Relaxed structures from a DFT study of O at the coincidence interface of W(001) with TiN(001)

They can include metastable forms and reference structures, such as a clean host or a free molecule. Learned potentials proposed many of the starting structures, and made any amorphous part.

A periodic cell (N36OTi36W71), relaxed in r2SCAN with the first 26 atoms held:
144
Lattice="6.3378 6.3378 0 -6.3378 6.3378 0 -0.3245 -0.1591 23.2528" pbc="T T T"
N -2.118 2.062 18.87
N -2.119 6.201 18.91
Ti 0.068 2.067 19.05
Ti -2.116 4.141 18.964
Ti 2.026 4.206 18.97
Ti -4.272 6.193 19.004
Ti 0.036 6.19 19.003
Ti 2.041 8.398 19.037
Ti 0.068 10.536 18.996
N -4.201 4.13 19.093
N -0.037 4.132 19.072
Ti 4.22 6.175 19.131
N -6.37 6.317 19.1
N 2.133 6.314 19.102
N -4.193 8.297 19.132
N -0.04 8.288 19.119
Ti -2.117 8.389 19.137
N -2.12 10.441 19.359
W -0.519 0.673 21.23
W -3.765 3.986 21.232
W -0.496 3.985 21.228
W 2.596 7.008 21.234
W -3.68 7.329 21.275
W -0.574 7.338 21.261
W 2.849 3.907 21.353
W -0.785 10.265 21.368
W -0.209 0.973 1.123
W -3.373 4.134 1.114
W -0.225 4.133 1.112
W 2.941 4.138 1.147
W -3.393 7.285 1.134
W -0.203 7.287 1.129
W 2.949 7.314 1.124
W -0.201 10.475 1.15
W 1.367 2.546 2.692
W -1.796 2.552 2.672
W -4.962 5.715 2.7
W -1.796 5.711 2.676
W 1.372 5.719 2.691
W 4.542 5.725 2.712
W -1.795 8.884 2.728
W 1.379 8.887 2.699
W -0.207 0.962 4.274
W -3.376 4.132 4.277
W -0.205 4.133 4.271
W 2.963 4.132 4.282
W -3.378 7.298 4.284
W -0.206 7.303 4.277
W 2.961 7.304 4.281
W -0.21 10.47 4.293
W -1.788 2.542 5.832
W 1.386 2.541 5.848
W -1.788 5.722 5.832
W 1.385 5.723 5.848
W -4.96 5.714 5.875
W 4.548 5.715 5.878
W -1.789 8.888 5.884
W 1.378 8.888 5.874
W -0.188 0.955 7.417
W -3.35 4.132 7.421
W -0.172 4.132 7.413
W 2.961 4.132 7.429
W -3.387 7.29 7.439
W -0.188 7.308 7.418
W 2.95 7.312 7.439
W -0.218 10.468 7.452
W 1.372 2.549 9.04
W -1.747 2.554 8.957
W -1.748 5.71 8.956
W 1.372 5.715 9.039
W -4.962 5.69 9.068
W 4.522 5.748 9.053
W -1.817 8.852 9.056
W 1.377 8.911 9.067
W -0.258 1.179 10.557
W -2.753 4.131 10.649
W 2.83 4.132 10.554
W -0.258 7.083 10.559
W -3.406 7.184 10.56
W 2.936 7.416 10.56
W -0.491 10.468 10.581
O 1.598 10.47 10.562
N -0.045 1.967 12.565
N -2.13 4.132 12.602
Ti 0.003 4.132 12.576
N 2.131 4.132 12.597
N -4.2 6.288 12.645
N -0.044 6.298 12.569
N 2.138 8.317 12.644
Ti -2.1 2.02 12.706
Ti -2.101 6.246 12.711
Ti 2.04 6.191 12.695
Ti -4.3 8.41 12.691
N -0.057 10.469 12.726
Ti -4.295 4.134 12.778
Ti -6.341 6.17 12.81
N 4.213 6.216 12.845
Ti -0.001 8.431 12.807
Ti -2.114 10.47 12.849
N -2.122 8.386 12.855
Ti -0.008 2.014 14.745
Ti -2.131 4.133 14.714
N -0.013 4.133 14.697
N -2.12 2.031 14.791
N -4.237 4.133 14.82
Ti 2.099 4.132 14.806
N -2.12 6.234 14.796
N 2.09 6.242 14.826
Ti -4.209 6.271 14.791
Ti -0.011 6.251 14.757
Ti 4.177 6.285 14.817
Ti -2.162 8.322 14.823
Ti 2.128 8.334 14.783
N -4.249 8.363 14.831
N -6.353 6.251 14.858
N -0.016 8.356 14.86
N -2.128 10.47 14.91
Ti -0.023 10.47 14.876
N 0.003 2.027 16.912
Ti -4.217 4.12 16.899
N -2.115 4.134 16.875
Ti -0.021 4.12 16.886
N 2.1 4.133 16.92
N -0.007 6.243 16.9
N -4.235 6.25 16.917
N 2.094 8.358 16.926
Ti -2.112 1.991 16.963
N 4.216 6.229 16.981
Ti -6.373 6.283 16.965
Ti -2.118 6.29 16.952
Ti 2.125 6.271 16.971
Ti -0.043 8.344 16.981
Ti -4.21 8.358 16.993
N -2.122 8.375 16.993
Ti -2.129 10.461 17.022
N -0.013 10.47 16.958
W -2.127 2.383 22.717
W -5.284 5.551 22.75
W -2.125 5.563 22.721
W 1.03 5.55 22.746
W 1.023 2.393 22.761
W 4.208 5.59 22.836
W 1.059 8.733 22.762
W -2.127 8.703 22.9

A periodic cell (N36OTi36W71), relaxed in r2SCAN with the first 26 atoms held:
144
Lattice="6.3378 6.3378 0 -6.3378 6.3378 0 -0.3245 -0.1591 23.2528" pbc="T T T"
N -2.118 2.062 18.87
N -2.119 6.201 18.91
Ti 0.068 2.067 19.05
Ti -2.116 4.141 18.964
Ti 2.026 4.206 18.97
Ti -4.272 6.193 19.004
Ti 0.036 6.19 19.003
Ti 2.041 8.398 19.037
Ti 0.068 10.536 18.996
N -4.201 4.13 19.093
N -0.037 4.132 19.072
Ti 4.22 6.175 19.131
N -6.37 6.317 19.1
N 2.133 6.314 19.102
N -4.193 8.297 19.132
N -0.04 8.288 19.119
Ti -2.117 8.389 19.137
N -2.12 10.441 19.359
W -0.519 0.673 21.23
W -3.765 3.986 21.232
W -0.496 3.985 21.228
W 2.596 7.008 21.234
W -3.68 7.329 21.275
W -0.574 7.338 21.261
W 2.849 3.907 21.353
W -0.785 10.265 21.368
W -0.207 0.976 1.121
W -3.37 4.137 1.111
W -0.222 4.135 1.112
W 2.943 4.141 1.146
W -3.389 7.288 1.133
W -0.201 7.29 1.13
W 2.952 7.317 1.123
W -0.198 10.478 1.15
W 1.373 2.549 2.691
W -1.792 2.555 2.671
W -4.958 5.72 2.695
W -1.792 5.714 2.676
W 1.376 5.722 2.69
W 4.546 5.729 2.711
W -1.79 8.887 2.731
W 1.383 8.89 2.698
W -0.202 0.967 4.273
W -3.372 4.136 4.269
W -0.2 4.136 4.27
W 2.97 4.136 4.279
W -3.371 7.303 4.283
W -0.2 7.307 4.284
W 2.965 7.308 4.28
W -0.202 10.478 4.293
W 1.398 2.549 5.847
W -1.784 2.551 5.833
W -1.782 5.724 5.832
W 1.395 5.725 5.843
W -4.955 5.721 5.863
W 4.554 5.721 5.876
W -1.779 8.892 5.894
W 1.381 8.892 5.874
W -0.189 0.979 7.419
W -3.364 4.128 7.408
W -0.177 4.119 7.411
W 2.987 4.124 7.416
W -3.352 7.317 7.439
W -0.187 7.292 7.437
W 2.964 7.326 7.435
W -0.202 10.486 7.454
W -1.76 2.577 8.983
W 1.392 2.558 9.041
W -4.928 5.73 9.019
W -1.753 5.69 8.961
W 1.406 5.691 8.999
W 4.533 5.767 9.045
W -1.783 8.88 9.107
W 1.378 8.92 9.067
W 2.853 4.155 10.544
W -0.245 1.177 10.559
W -3.029 4.163 10.555
W -3.406 7.181 10.554
W 2.927 7.43 10.563
O -0.188 8.743 10.568
W -0.199 10.821 10.592
W -0.18 6.76 10.655
N -2.199 4.127 12.546
N -0.053 1.97 12.553
Ti -0.035 4.101 12.574
N 2.137 4.129 12.598
N -0.042 6.231 12.639
N 2.108 8.291 12.641
Ti -2.117 2.045 12.68
Ti -2.139 6.206 12.72
Ti 2.067 6.18 12.722
N -4.207 6.312 12.703
Ti -4.31 8.412 12.691
N -0.033 10.492 12.733
Ti -4.33 4.129 12.8
Ti -6.329 6.206 12.829
N -2.096 8.383 12.811
Ti -0.037 8.397 12.793
Ti -2.078 10.482 12.834
N 4.215 6.22 12.852
Ti -0.019 2.015 14.742
Ti -2.144 4.122 14.732
N -0.021 4.125 14.7
Ti -0.022 6.238 14.738
N -2.127 2.03 14.789
N -4.242 4.132 14.827
Ti 2.099 4.125 14.815
N -2.124 6.231 14.799
N 2.086 6.236 14.828
Ti -4.202 6.28 14.811
Ti 4.175 6.288 14.818
Ti -2.162 8.33 14.814
Ti 2.123 8.328 14.782
N -4.25 8.366 14.829
N -0.018 8.354 14.848
N -6.355 6.251 14.88
N -2.131 10.47 14.892
Ti -0.022 10.477 14.876
N 0.001 2.027 16.914
Ti -4.22 4.116 16.91
N -2.119 4.132 16.878
Ti -0.024 4.116 16.89
N 2.099 4.132 16.921
N -0.008 6.24 16.899
N -4.236 6.25 16.925
Ti -2.115 6.293 16.95
N 2.091 8.356 16.926
Ti -2.116 1.989 16.964
N 4.215 6.227 16.981
Ti -6.376 6.284 16.968
Ti 2.121 6.269 16.97
Ti -0.045 8.342 16.97
Ti -4.208 8.361 16.99
N -2.123 8.374 16.983
Ti -2.13 10.459 17.024
N -0.015 10.469 16.959
W -2.125 2.386 22.717
W -5.282 5.552 22.748
W -2.123 5.566 22.72
W 1.032 5.552 22.745
W 1.025 2.395 22.76
W 4.208 5.591 22.835
W 1.06 8.735 22.762
W -2.126 8.704 22.9

A periodic cell (N36OTi36W71), relaxed in r2SCAN with the first 26 atoms held:
144
Lattice="6.3378 6.3378 0 -6.3378 6.3378 0 -0.3245 -0.1591 23.2528" pbc="T T T"
N -2.118 2.062 18.87
N -2.119 6.201 18.91
Ti 0.068 2.067 19.05
Ti -2.116 4.141 18.964
Ti 2.026 4.206 18.97
Ti -4.272 6.193 19.004
Ti 0.036 6.19 19.003
Ti 2.041 8.398 19.037
Ti 0.068 10.536 18.996
N -4.201 4.13 19.093
N -0.037 4.132 19.072
Ti 4.22 6.175 19.131
N -6.37 6.317 19.1
N 2.133 6.314 19.102
N -4.193 8.297 19.132
N -0.04 8.288 19.119
Ti -2.117 8.389 19.137
N -2.12 10.441 19.359
W -0.519 0.673 21.23
W -3.765 3.986 21.232
W -0.496 3.985 21.228
W 2.596 7.008 21.234
W -3.68 7.329 21.275
W -0.574 7.338 21.261
W 2.849 3.907 21.353
W -0.785 10.265 21.368
W -0.207 0.973 1.124
W -3.371 4.133 1.112
W -0.222 4.133 1.112
W 2.944 4.137 1.146
W -3.39 7.284 1.133
W -0.2 7.287 1.128
W 2.953 7.313 1.123
W -0.198 10.475 1.15
W 1.372 2.545 2.692
W -1.792 2.551 2.672
W -4.959 5.715 2.699
W -1.793 5.71 2.675
W 1.377 5.718 2.691
W 4.548 5.724 2.715
W -1.791 8.882 2.727
W 1.384 8.885 2.695
W -0.202 0.961 4.281
W -3.371 4.131 4.269
W -0.2 4.132 4.271
W 2.971 4.132 4.279
W -3.375 7.297 4.282
W -0.201 7.301 4.275
W 2.968 7.302 4.281
W -0.202 10.466 4.293
W -1.782 2.543 5.833
W 1.395 2.543 5.844
W -1.784 5.718 5.833
W 1.398 5.718 5.846
W -4.957 5.713 5.875
W 4.559 5.715 5.888
W -1.783 8.886 5.881
W 1.384 8.883 5.862
W -0.187 0.974 7.437
W -3.365 4.139 7.407
W -0.177 4.149 7.412
W 2.986 4.143 7.417
W -3.374 7.279 7.434
W -0.189 7.288 7.42
W 2.986 7.288 7.439
W -0.203 10.453 7.454
W -1.752 2.577 8.962
W 1.407 2.575 9.001
W -1.763 5.69 8.981
W 1.391 5.709 9.041
W -1.806 8.836 9.047
W 1.409 8.876 9.019
W -4.96 5.684 9.066
W 4.556 5.724 9.104
W 2.855 4.112 10.544
W -3.029 4.102 10.555
W -0.25 7.089 10.56
W -3.415 7.173 10.563
W 2.934 7.422 10.555
W -0.202 10.119 10.594
O -0.189 12.195 10.568
W -0.178 1.502 10.653
N -2.199 4.138 12.545
N -0.042 2.035 12.633
N 2.137 4.134 12.598
Ti -0.034 4.166 12.573
N -4.23 6.314 12.643
N -0.053 6.295 12.557
Ti -2.138 2.061 12.715
Ti -2.118 6.222 12.683
Ti 2.029 6.19 12.693
N 2.13 8.294 12.702
Ti -4.272 8.422 12.719
N -0.033 10.447 12.734
Ti -4.329 4.14 12.8
Ti -6.376 6.204 12.797
N 4.239 6.219 12.801
Ti 0.013 8.395 12.826
Ti -2.077 10.456 12.834
N -2.122 8.382 12.862
Ti -0.02 2.028 14.729
Ti -2.144 4.143 14.733
N -0.02 4.141 14.699
N -2.123 2.034 14.795
N -4.242 4.135 14.828
Ti 2.1 4.142 14.815
N -2.128 6.236 14.793
N 2.089 6.239 14.824
N -6.356 6.253 14.848
Ti -4.214 6.276 14.79
Ti -0.022 6.251 14.754
Ti 4.175 6.276 14.806
Ti -2.164 8.319 14.824
Ti 2.137 8.325 14.803
N -4.253 8.369 14.832
N -0.017 8.357 14.882
N -2.131 10.471 14.892
Ti -0.021 10.464 14.876
N 0.002 2.03 16.911
Ti -4.22 4.123 16.911
N -2.119 4.136 16.878
Ti -0.023 4.123 16.889
N 2.099 4.133 16.92
N -0.01 6.242 16.901
N -4.238 6.253 16.917
N 2.092 8.358 16.934
Ti -2.11 1.987 16.961
N 4.217 6.23 16.971
Ti -6.375 6.286 16.955
Ti -2.121 6.291 16.954
Ti 2.126 6.268 16.969
Ti -0.046 8.343 16.983
Ti -4.212 8.36 16.992
N -2.124 8.376 16.993
Ti -2.13 10.462 17.024
N -0.015 10.471 16.959
W -2.125 2.383 22.716
W 1.033 5.55 22.745
W -5.282 5.551 22.749
W -2.123 5.563 22.72
W 1.025 2.393 22.76
W 4.209 5.589 22.837
W 1.061 8.734 22.761
W -2.126 8.703 22.899

A periodic cell (N36OTi36W71), relaxed in r2SCAN with the first 26 atoms held:
144
Lattice="6.3378 6.3378 0 -6.3378 6.3378 0 -0.3245 -0.1591 23.2528" pbc="T T T"
N -2.118 2.062 18.87
N -2.119 6.201 18.91
Ti 0.068 2.067 19.05
Ti -2.116 4.141 18.964
Ti 2.026 4.206 18.97
Ti -4.272 6.193 19.004
Ti 0.036 6.19 19.003
Ti 2.041 8.398 19.037
Ti 0.068 10.536 18.996
N -4.201 4.13 19.093
N -0.037 4.132 19.072
Ti 4.22 6.175 19.131
N -6.37 6.317 19.1
N 2.133 6.314 19.102
N -4.193 8.297 19.132
N -0.04 8.288 19.119
Ti -2.117 8.389 19.137
N -2.12 10.441 19.359
W -0.519 0.673 21.23
W -3.765 3.986 21.232
W -0.496 3.985 21.228
W 2.596 7.008 21.234
W -3.68 7.329 21.275
W -0.574 7.338 21.261
W 2.849 3.907 21.353
W -0.785 10.265 21.368
W -0.21 0.973 1.123
W -3.374 4.134 1.112
W -0.226 4.133 1.112
W 2.941 4.138 1.149
W -3.393 7.286 1.135
W -0.203 7.287 1.129
W 2.949 7.313 1.125
W -0.201 10.476 1.151
W 1.367 2.547 2.694
W -1.797 2.552 2.673
W -4.962 5.717 2.697
W -1.797 5.713 2.676
W 1.371 5.719 2.692
W 4.542 5.724 2.717
W -1.795 8.885 2.732
W 1.379 8.886 2.696
W -0.209 0.962 4.273
W -3.377 4.133 4.27
W -0.207 4.133 4.273
W 2.962 4.133 4.292
W -3.378 7.301 4.285
W -0.207 7.304 4.275
W 2.961 7.302 4.283
W -0.205 10.471 4.296
W -1.788 2.541 5.835
W -1.788 5.725 5.834
W 1.385 5.721 5.849
W 1.385 2.545 5.851
W -4.96 5.718 5.864
W 4.548 5.711 5.892
W -1.789 8.893 5.897
W 1.378 8.885 5.863
W -0.214 0.953 7.412
W -3.353 4.133 7.41
W -0.209 4.133 7.418
W -3.359 7.313 7.439
W -0.213 7.312 7.412
W 2.979 7.29 7.44
W 2.957 4.133 7.455
W -0.192 10.468 7.46
W 1.35 2.545 9.016
W -1.763 2.556 8.987
W -4.928 5.726 9.017
W -1.765 5.709 8.986
W 1.35 5.722 9.015
W 1.41 8.877 9.017
W 4.558 5.726 9.103
W -1.781 8.875 9.107
W -3.079 4.131 10.549
W -0.225 1.169 10.552
W 2.489 4.133 10.648
W -0.227 7.095 10.554
W -3.4 7.197 10.562
W 2.944 7.404 10.562
O -1.862 10.47 10.595
W 0.199 10.471 10.609
N -2.197 4.134 12.517
N -0.056 1.964 12.564
Ti -0.055 4.133 12.562
N -0.056 6.303 12.568
Ti -2.114 2.063 12.675
N 2.075 4.132 12.681
Ti -2.115 6.205 12.681
Ti 2.021 6.211 12.728
N -4.198 6.312 12.704
N 2.138 8.297 12.704
Ti -4.319 8.393 12.725
Ti -4.3 4.135 12.822
Ti -6.317 6.176 12.822
N 4.215 6.196 12.776
N -2.12 8.41 12.786
Ti 0.025 8.426 12.82
Ti -2.102 10.47 12.799
N -0.007 10.47 12.758
Ti -2.138 4.133 14.726
N -0.028 4.133 14.701
N -2.121 2.028 14.784
Ti -0.028 2.016 14.751
Ti 2.087 4.134 14.783
N -2.122 6.238 14.789
Ti -0.029 6.25 14.763
N 2.088 6.238 14.829
Ti -4.198 6.285 14.814
Ti 4.183 6.28 14.79
Ti -2.155 8.328 14.797
Ti 2.141 8.321 14.806
N -4.251 8.369 14.834
N -4.235 4.134 14.852
N -6.354 6.252 14.86
N -0.016 8.356 14.862
N -2.128 10.472 14.869
Ti -0.011 10.471 14.877
N 0.001 2.028 16.914
Ti -4.217 4.12 16.919
N -2.116 4.134 16.879
Ti -0.023 4.12 16.888
N 2.098 4.133 16.916
N -0.009 6.243 16.901
N -4.236 6.252 16.925
N 2.092 8.357 16.934
Ti -2.11 1.987 16.961
N 4.216 6.227 16.968
Ti -6.379 6.283 16.962
Ti -2.116 6.294 16.951
Ti 2.129 6.266 16.966
Ti -0.049 8.345 16.978
Ti -4.205 8.363 16.987
N -2.123 8.377 16.98
Ti -2.13 10.461 17.012
N -0.016 10.47 16.958
W -2.127 2.383 22.717
W -5.285 5.551 22.749
W -2.125 5.564 22.72
W 1.03 5.551 22.745
W 1.024 2.393 22.762
W 4.207 5.59 22.838
W 1.058 8.733 22.762
W -2.128 8.703 22.9

A periodic cell (N36OTi36W71), relaxed in r2SCAN with the first 26 atoms held:
144
Lattice="6.3378 6.3378 0 -6.3378 6.3378 0 -0.3245 -0.1591 23.2528" pbc="T T T"
N -2.118 2.062 18.87
N -2.119 6.201 18.91
Ti 0.068 2.067 19.05
Ti -2.116 4.141 18.964
Ti 2.026 4.206 18.97
Ti -4.272 6.193 19.004
Ti 0.036 6.19 19.003
Ti 2.041 8.398 19.037
Ti 0.068 10.536 18.996
N -4.201 4.13 19.093
N -0.037 4.132 19.072
Ti 4.22 6.175 19.131
N -6.37 6.317 19.1
N 2.133 6.314 19.102
N -4.193 8.297 19.132
N -0.04 8.288 19.119
Ti -2.117 8.389 19.137
N -2.12 10.441 19.359
W -0.519 0.673 21.23
W -3.765 3.986 21.232
W -0.496 3.985 21.228
W 2.596 7.008 21.234
W -3.68 7.329 21.275
W -0.574 7.338 21.261
W 2.849 3.907 21.353
W -0.785 10.265 21.368
W -0.241 0.974 1.127
W -3.405 4.134 1.117
W -0.256 4.133 1.116
W -3.423 7.286 1.137
W -0.234 7.286 1.135
W 2.919 7.312 1.128
W 2.908 4.137 1.151
W -0.234 10.476 1.155
W 1.323 2.548 2.703
W -1.839 2.552 2.678
W -5.006 5.718 2.702
W -1.84 5.712 2.682
W 1.327 5.717 2.701
W 4.497 5.724 2.719
W -1.841 8.884 2.734
W 1.335 8.885 2.702
W -0.267 0.962 4.283
W -3.434 4.132 4.277
W -0.262 4.132 4.281
W 2.905 4.132 4.295
W -3.439 7.301 4.292
W -0.265 7.303 4.286
W 2.9 7.3 4.29
W -0.265 10.47 4.293
W -1.863 2.54 5.841
W -1.863 5.725 5.841
W 1.314 2.543 5.875
W -5.034 5.717 5.875
W 1.314 5.721 5.873
W 4.473 5.713 5.891
W -1.865 8.89 5.896
W 1.304 8.885 5.875
W -0.269 0.963 7.438
W -3.454 4.132 7.425
W -0.302 4.132 7.407
W -0.269 7.3 7.438
W -0.287 10.468 7.44
W 2.875 4.132 7.457
W -3.457 7.298 7.453
W 2.881 7.305 7.454
W -1.86 2.557 8.969
W -1.862 5.708 8.967
W 1.243 2.571 9.09
W -5.049 5.703 9.068
W 1.244 5.692 9.088
W 4.448 5.725 9.075
W -1.891 8.876 9.078
W 1.289 8.9 9.069
W -3.119 4.133 10.526
O 0.83 4.133 10.485
W -0.389 1.102 10.555
W 2.91 4.133 10.57
W -3.495 7.16 10.576
W -0.388 7.159 10.555
W 2.847 7.44 10.577
W -0.256 10.469 10.551
Ti -0.011 4.131 12.419
N -0.016 1.982 12.53
N -2.16 4.132 12.505
N -0.016 6.282 12.533
Ti -2.08 2.065 12.665
N 2.197 4.13 12.683
Ti -2.08 6.201 12.669
Ti 2.077 6.173 12.737
N -4.164 6.323 12.668
N 2.174 8.281 12.667
Ti -4.262 8.428 12.736
N 0.018 10.469 12.696
Ti -4.282 4.129 12.796
Ti -6.258 6.182 12.794
N 4.273 6.208 12.834
N -2.065 8.393 12.843
Ti 0.082 8.417 12.79
Ti -2.025 10.469 12.825
Ti 0.002 2.036 14.733
Ti -2.1 4.131 14.72
N 0.011 4.132 14.683
Ti 0 6.229 14.745
N -2.092 2.035 14.779
N -4.204 4.133 14.821
Ti 2.133 4.133 14.847
N -2.093 6.229 14.784
N 2.122 6.24 14.833
Ti -4.172 6.275 14.79
Ti 4.225 6.291 14.793
Ti -2.113 8.315 14.8
Ti 2.165 8.327 14.782
N -4.217 8.364 14.838
N -6.32 6.259 14.854
N 0.018 8.346 14.856
N -2.099 10.47 14.898
Ti 0.007 10.468 14.86
N 0.015 2.029 16.91
Ti -4.203 4.12 16.903
N -2.103 4.133 16.873
Ti -0.012 4.119 16.879
N 2.114 4.133 16.929
N -4.219 6.25 16.915
N 0.005 6.24 16.898
N 2.109 8.358 16.923
Ti -2.098 1.986 16.963
N 4.233 6.228 16.975
Ti -6.359 6.284 16.961
Ti -2.102 6.293 16.952
Ti 2.141 6.272 16.96
Ti -0.029 8.342 16.977
Ti -4.194 8.356 16.98
N -2.106 8.375 16.986
Ti -2.11 10.461 17.012
N 0.004 10.47 16.954
W -2.142 2.384 22.719
W -2.141 5.563 22.723
W 1.014 5.552 22.748
W 1.008 2.393 22.763
W -5.301 5.549 22.753
W 4.19 5.589 22.839
W 1.043 8.734 22.767
W -2.144 8.703 22.901

A periodic cell (N36OTi36W71), relaxed in r2SCAN with the first 26 atoms held:
144
Lattice="6.3378 6.3378 0 -6.3378 6.3378 0 -0.3245 -0.1591 23.2528" pbc="T T T"
N -2.118 2.062 18.87
N -2.119 6.201 18.91
Ti 0.068 2.067 19.05
Ti -2.116 4.141 18.964
Ti 2.026 4.206 18.97
Ti -4.272 6.193 19.004
Ti 0.036 6.19 19.003
Ti 2.041 8.398 19.037
Ti 0.068 10.536 18.996
N -4.201 4.13 19.093
N -0.037 4.132 19.072
Ti 4.22 6.175 19.131
N -6.37 6.317 19.1
N 2.133 6.314 19.102
N -4.193 8.297 19.132
N -0.04 8.288 19.119
Ti -2.117 8.389 19.137
N -2.12 10.441 19.359
W -0.519 0.673 21.23
W -3.765 3.986 21.232
W -0.496 3.985 21.228
W 2.596 7.008 21.234
W -3.68 7.329 21.275
W -0.574 7.338 21.261
W 2.849 3.907 21.353
W -0.785 10.265 21.368
W -0.22 0.987 1.113
W -3.383 4.147 1.102
W -0.234 4.146 1.105
W 2.931 4.151 1.137
W -3.402 7.297 1.125
W -0.212 7.299 1.119
W 2.941 7.326 1.115
W -0.21 10.489 1.14
W -1.809 2.57 2.661
W 1.353 2.565 2.678
W -4.976 5.736 2.685
W -1.81 5.73 2.657
W 1.359 5.737 2.679
W 4.528 5.744 2.701
W -1.809 8.902 2.716
W 1.367 8.905 2.681
W -0.225 0.986 4.26
W -3.395 4.154 4.251
W -0.22 4.153 4.261
W 2.947 4.156 4.267
W -3.397 7.324 4.266
W -0.221 7.327 4.256
W 2.945 7.327 4.27
W -0.226 10.495 4.27
W -1.81 2.575 5.824
W 1.36 2.58 5.83
W -1.811 5.751 5.793
W 1.366 5.751 5.833
W 1.356 8.918 5.843
W -4.989 5.747 5.85
W 4.524 5.749 5.868
W -1.812 8.922 5.864
W -0.228 0.996 7.413
W -3.404 4.158 7.383
W -0.209 4.163 7.403
W 2.946 4.17 7.417
W -3.403 7.338 7.416
W -0.215 7.346 7.392
W 2.943 7.338 7.44
W -0.238 10.504 7.415
W -1.793 5.747 8.815
W -1.792 2.598 8.982
W 1.331 2.615 9.011
W -5.002 5.743 9.032
W 1.363 5.755 9.021
W 1.348 8.955 9.04
W 4.519 5.769 9.075
W -1.817 8.921 9.052
W -0.241 1.185 10.535
W -3.113 4.155 10.479
W 2.825 4.164 10.527
W -0.222 7.128 10.498
W -3.492 7.274 10.487
W -0.215 10.5 10.528
W 2.853 7.5 10.563
O -1.949 5.944 10.843
N -0.046 1.964 12.569
N -2.176 4.101 12.59
N 2.139 4.125 12.598
N -0.018 6.273 12.601
Ti -2.1 2.049 12.671
Ti -0.035 4.126 12.666
Ti 2.048 6.175 12.691
N -4.201 6.267 12.721
N 2.149 8.282 12.696
Ti -4.311 8.408 12.662
N -0.012 10.453 12.691
Ti -4.292 4.113 12.807
Ti -6.324 6.163 12.807
Ti -2.129 6.272 12.811
Ti 0.031 8.397 12.792
Ti -2.068 10.444 12.815
N 4.25 6.181 12.862
N -2.096 8.364 12.861
Ti -0.013 2.007 14.745
N -0.009 4.123 14.723
N -2.113 2.02 14.789
N -4.23 4.124 14.833
Ti -2.133 4.119 14.763
Ti 2.111 4.119 14.803
N -2.117 6.23 14.837
Ti -0.003 6.245 14.785
N 2.099 6.225 14.826
Ti -4.21 6.278 14.827
Ti 4.191 6.268 14.805
Ti -2.15 8.332 14.845
Ti 2.143 8.314 14.8
N -4.244 8.361 14.837
N -6.344 6.242 14.856
N -0.003 8.344 14.861
N -2.122 10.461 14.886
Ti -0.012 10.455 14.868
N 0.006 2.022 16.915
Ti -4.218 4.113 16.913
N -2.116 4.124 16.889
Ti -0.02 4.114 16.866
N 2.106 4.129 16.92
N -4.236 6.248 16.935
N 0.001 6.239 16.912
Ti -2.114 6.291 16.943
N 2.099 8.351 16.933
Ti -2.107 1.98 16.971
N 4.22 6.223 16.98
Ti -6.372 6.277 16.966
Ti 2.134 6.264 16.976
Ti -0.038 8.344 16.988
Ti -4.207 8.36 17.007
N -2.12 8.374 16.998
Ti -2.122 10.455 17.026
N -0.009 10.466 16.955
W -2.131 2.391 22.711
W -5.289 5.558 22.745
W -2.129 5.569 22.712
W 1.025 5.558 22.739
W 1.018 2.4 22.752
W 4.202 5.598 22.83
W 1.055 8.741 22.754
W -2.132 8.708 22.895
